Relaxed surfaces of Ag2Al5Ta (Pmma)

Miller indices refer to the conventional cell with roughly a = 3.9 Å, b = 3.9 Å, c = 16.7 Å. A slab's termination, or an adsorbate's site, needn't be the most stable one. Unless it was free, the lattice is the bulk crystal's, which may come from another functional.

A (001) slab (4 Ag, 10 Al and 2 Ta atoms), relaxed in r2SCAN:
16
Lattice="3.9165 0 0 0 3.9291 0 0 0 29.5065" pbc="T T F"
Ag 0 0.982 7.549
Ag 1.958 2.947 7.673
Al 1.958 0.982 9.568
Al 0 2.947 9.565
Ta 0 0.982 11.616
Al 1.958 2.947 11.586
Al 0 2.947 13.643
Al 1.958 0.982 13.737
Al 1.958 2.947 15.769
Al 0 0.982 15.863
Al 1.958 0.982 17.921
Ta 0 2.947 17.891
Al 0 0.982 19.942
Al 1.958 2.947 19.939
Ag 1.958 0.982 21.834
Ag 0 2.947 21.958

A (001) slab with F added as an adsorbate (16 Ag, 40 Al, 1 F and 8 Ta atoms), relaxed in r2SCAN with the first 32 atoms held:
65
Lattice="0 7.8583 0 -7.833 -3.9291 0 0 0 29.5065" pbc="T T F"
Ag -3.916 0.982 6.299
Ag 0 0.982 6.299
Ag -3.916 4.911 6.299
Ag 0 4.911 6.299
Ag -5.875 -0.982 6.423
Ag -1.958 -0.982 6.423
Ag -5.875 2.947 6.423
Ag -1.958 2.947 6.423
Al -5.875 -2.947 8.318
Al -3.916 -0.982 8.315
Al -5.875 0.982 8.318
Al -1.958 0.982 8.318
Al -3.916 2.947 8.315
Al 0 2.947 8.315
Al -1.958 4.911 8.318
Al 0 6.876 8.315
Al -5.875 -0.982 10.336
Al -1.958 -0.982 10.336
Al -5.875 2.947 10.336
Al -1.958 2.947 10.336
Ta -3.916 0.982 10.366
Ta 0 0.982 10.366
Ta -3.916 4.911 10.366
Ta 0 4.911 10.366
Al -3.916 -0.982 12.393
Al -3.916 2.947 12.393
Al 0 2.947 12.393
Al 0 6.876 12.393
Al -5.875 -2.947 12.487
Al -5.875 0.982 12.487
Al -1.958 0.982 12.487
Al -1.958 4.911 12.487
Al -5.868 -0.983 14.529
Al -1.965 -0.982 14.529
Al -5.868 2.947 14.529
Al -1.965 2.946 14.529
Al -3.918 0.982 14.637
Al 0 0.982 14.61
Al -3.915 4.911 14.637
Al 0 4.911 14.604
Ta 0 2.953 16.63
Ta 0 6.87 16.63
Al -5.878 -2.947 16.676
Ta -3.916 -0.982 16.677
Al -5.879 0.982 16.704
Al -1.955 0.982 16.676
Ta -3.916 2.947 16.677
Al -1.954 4.911 16.704
Al -5.9 -0.985 18.715
Al -3.91 0.982 18.723
Al 0 0.982 18.678
Al -5.9 2.95 18.715
Al -1.933 2.944 18.715
Al -3.923 4.911 18.723
Al 0 4.911 18.728
Al -1.933 6.879 18.715
Ag -5.848 0.982 20.594
Ag -1.96 0.982 20.611
Ag -5.873 4.911 20.611
Ag -1.985 4.911 20.594
Ag -3.916 -0.982 20.715
Ag -3.916 2.947 20.715
Ag 0 3.009 20.785
Ag 0 6.813 20.785
F 0 0.982 22.116

A (001) slab with F added as an adsorbate (16 Ag, 40 Al, 1 F and 8 Ta atoms), relaxed in r2SCAN with the first 32 atoms held:
65
Lattice="0 7.8583 0 -7.833 -3.9291 0 0 0 29.5065" pbc="T T F"
Ag -3.916 0.982 6.299
Ag 0 0.982 6.299
Ag -3.916 4.911 6.299
Ag 0 4.911 6.299
Ag -5.875 -0.982 6.423
Ag -1.958 -0.982 6.423
Ag -5.875 2.947 6.423
Ag -1.958 2.947 6.423
Al -5.875 -2.947 8.318
Al -3.916 -0.982 8.315
Al -5.875 0.982 8.318
Al -1.958 0.982 8.318
Al -3.916 2.947 8.315
Al 0 2.947 8.315
Al -1.958 4.911 8.318
Al 0 6.876 8.315
Al -5.875 -0.982 10.336
Al -1.958 -0.982 10.336
Al -5.875 2.947 10.336
Al -1.958 2.947 10.336
Ta -3.916 0.982 10.366
Ta 0 0.982 10.366
Ta -3.916 4.911 10.366
Ta 0 4.911 10.366
Al -3.916 -0.982 12.393
Al -3.916 2.947 12.393
Al 0 2.947 12.393
Al 0 6.876 12.393
Al -5.875 -2.947 12.487
Al -5.875 0.982 12.487
Al -1.958 0.982 12.487
Al -1.958 4.911 12.487
Al -7.21 -0.608 14.942
Al -3.29 -0.608 14.95
Al -5.251 -2.576 14.995
Al -5.252 1.361 14.997
Al -1.337 1.354 14.994
Al -7.213 3.322 14.955
Al -3.303 3.323 14.951
Al -1.339 5.289 14.996
Al -7.254 -2.598 17.001
Ta -5.293 -0.643 17.025
Al -7.254 1.321 17.003
Al -3.339 1.327 17.029
Ta -1.393 3.286 17.025
Al -3.339 5.253 17.029
Ta -1.382 -0.645 17.058
Ta -5.311 3.285 17.06
Al -7.252 -0.638 19.047
Al -5.296 -2.576 19.092
Al -3.347 -0.638 19.093
Al -5.295 1.301 19.092
Al -1.378 1.353 19.09
Al -7.253 3.293 19.1
Al -3.326 3.291 19.095
Al -1.379 5.23 19.092
Ag -3.332 1.326 20.944
Ag -3.336 5.258 20.944
Ag -7.249 -2.612 20.959
Ag -7.25 1.336 20.958
Ag -1.378 -0.639 21.111
Ag -5.289 3.289 21.117
Ag -5.242 -0.635 21.202
Ag -1.433 3.293 21.206
F -7.266 -0.674 22.501

A (001) slab with F added as an adsorbate (16 Ag, 40 Al, 1 F and 8 Ta atoms), relaxed in r2SCAN with the first 32 atoms held:
65
Lattice="0 7.8583 0 -7.833 -3.9291 0 0 0 29.5065" pbc="T T F"
Ag -3.916 0.982 6.299
Ag 0 0.982 6.299
Ag -3.916 4.911 6.299
Ag 0 4.911 6.299
Ag -5.875 -0.982 6.423
Ag -1.958 -0.982 6.423
Ag -5.875 2.947 6.423
Ag -1.958 2.947 6.423
Al -5.875 -2.947 8.318
Al -3.916 -0.982 8.315
Al -5.875 0.982 8.318
Al -1.958 0.982 8.318
Al -3.916 2.947 8.315
Al 0 2.947 8.315
Al -1.958 4.911 8.318
Al 0 6.876 8.315
Al -5.875 -0.982 10.336
Al -1.958 -0.982 10.336
Al -5.875 2.947 10.336
Al -1.958 2.947 10.336
Ta -3.916 0.982 10.366
Ta 0 0.982 10.366
Ta -3.916 4.911 10.366
Ta 0 4.911 10.366
Al -3.916 -0.982 12.393
Al -3.916 2.947 12.393
Al 0 2.947 12.393
Al 0 6.876 12.393
Al -5.875 -2.947 12.487
Al -5.875 0.982 12.487
Al -1.958 0.982 12.487
Al -1.958 4.911 12.487
Al -5.875 -0.984 14.532
Al -1.958 -0.982 14.528
Al -5.875 2.948 14.532
Al -1.958 2.947 14.528
Al -3.917 0.982 14.624
Al -0.002 0.982 14.623
Al -3.915 4.911 14.623
Al 0.001 4.911 14.624
Al -5.875 -2.947 16.671
Ta -3.913 -0.988 16.653
Al -5.875 0.982 16.704
Al -1.961 0.982 16.701
Ta -0.003 2.942 16.653
Ta -3.913 2.952 16.653
Al -1.956 4.911 16.701
Ta -0.003 6.881 16.653
Al -7.83 -2.947 18.728
Al -5.875 -0.998 18.721
Al -1.958 -0.982 18.716
Al -7.829 0.982 18.715
Al -3.921 0.982 18.715
Al -1.958 2.947 18.716
Al -5.875 2.963 18.721
Al -3.92 4.911 18.728
Ag -5.875 -2.947 20.609
Ag -5.875 0.982 20.576
Ag -1.964 0.982 20.593
Ag -1.953 4.911 20.593
Ag -3.911 -0.977 20.767
Ag -3.911 2.941 20.767
Ag -0.005 2.952 20.767
Ag -0.005 6.87 20.767
F -5.875 -2.947 22.672

A (001) slab (16 Ag, 40 Al and 8 Ta atoms), relaxed in r2SCAN with the first 32 atoms held:
64
Lattice="0 7.8583 0 -7.833 -3.9291 0 0 0 29.5065" pbc="T T F"
Ag -3.916 0.982 6.299
Ag 0 0.982 6.299
Ag -3.916 4.911 6.299
Ag 0 4.911 6.299
Ag -5.875 -0.982 6.423
Ag -1.958 -0.982 6.423
Ag -5.875 2.947 6.423
Ag -1.958 2.947 6.423
Al -5.875 -2.947 8.318
Al -3.916 -0.982 8.315
Al -5.875 0.982 8.318
Al -1.958 0.982 8.318
Al -3.916 2.947 8.315
Al 0 2.947 8.315
Al -1.958 4.911 8.318
Al 0 6.876 8.315
Al -5.875 -0.982 10.336
Al -1.958 -0.982 10.336
Al -5.875 2.947 10.336
Al -1.958 2.947 10.336
Ta -3.916 0.982 10.366
Ta 0 0.982 10.366
Ta -3.916 4.911 10.366
Ta 0 4.911 10.366
Al -3.916 -0.982 12.393
Al -3.916 2.947 12.393
Al 0 2.947 12.393
Al 0 6.876 12.393
Al -5.875 -2.947 12.487
Al -5.875 0.982 12.487
Al -1.958 0.982 12.487
Al -1.958 4.911 12.487
Al -5.276 -2.641 15.006
Al -7.236 -0.675 14.959
Al -3.319 -0.675 14.959
Al -5.276 1.288 15.006
Al -1.359 1.288 15.006
Al -7.237 3.254 14.96
Al -3.32 3.255 14.96
Al -1.359 5.217 15.006
Al -7.281 -2.666 17.022
Al -7.282 1.263 17.022
Al -3.365 1.263 17.021
Al -3.365 5.192 17.021
Ta -5.332 -0.705 17.052
Ta -1.415 -0.705 17.052
Ta -5.332 3.223 17.052
Ta -1.415 3.224 17.052
Al -5.323 -2.665 19.093
Al -7.28 -0.701 19.092
Al -3.364 -0.701 19.091
Al -5.323 1.265 19.093
Al -1.406 1.264 19.093
Al -7.28 3.228 19.091
Al -3.364 3.228 19.091
Al -1.406 5.195 19.093
Ag -7.28 -2.666 20.962
Ag -7.28 1.264 20.962
Ag -3.364 1.264 20.961
Ag -3.364 5.193 20.961
Ag -5.323 -0.701 21.134
Ag -1.406 -0.701 21.137
Ag -5.322 3.228 21.136
Ag -1.405 3.228 21.133
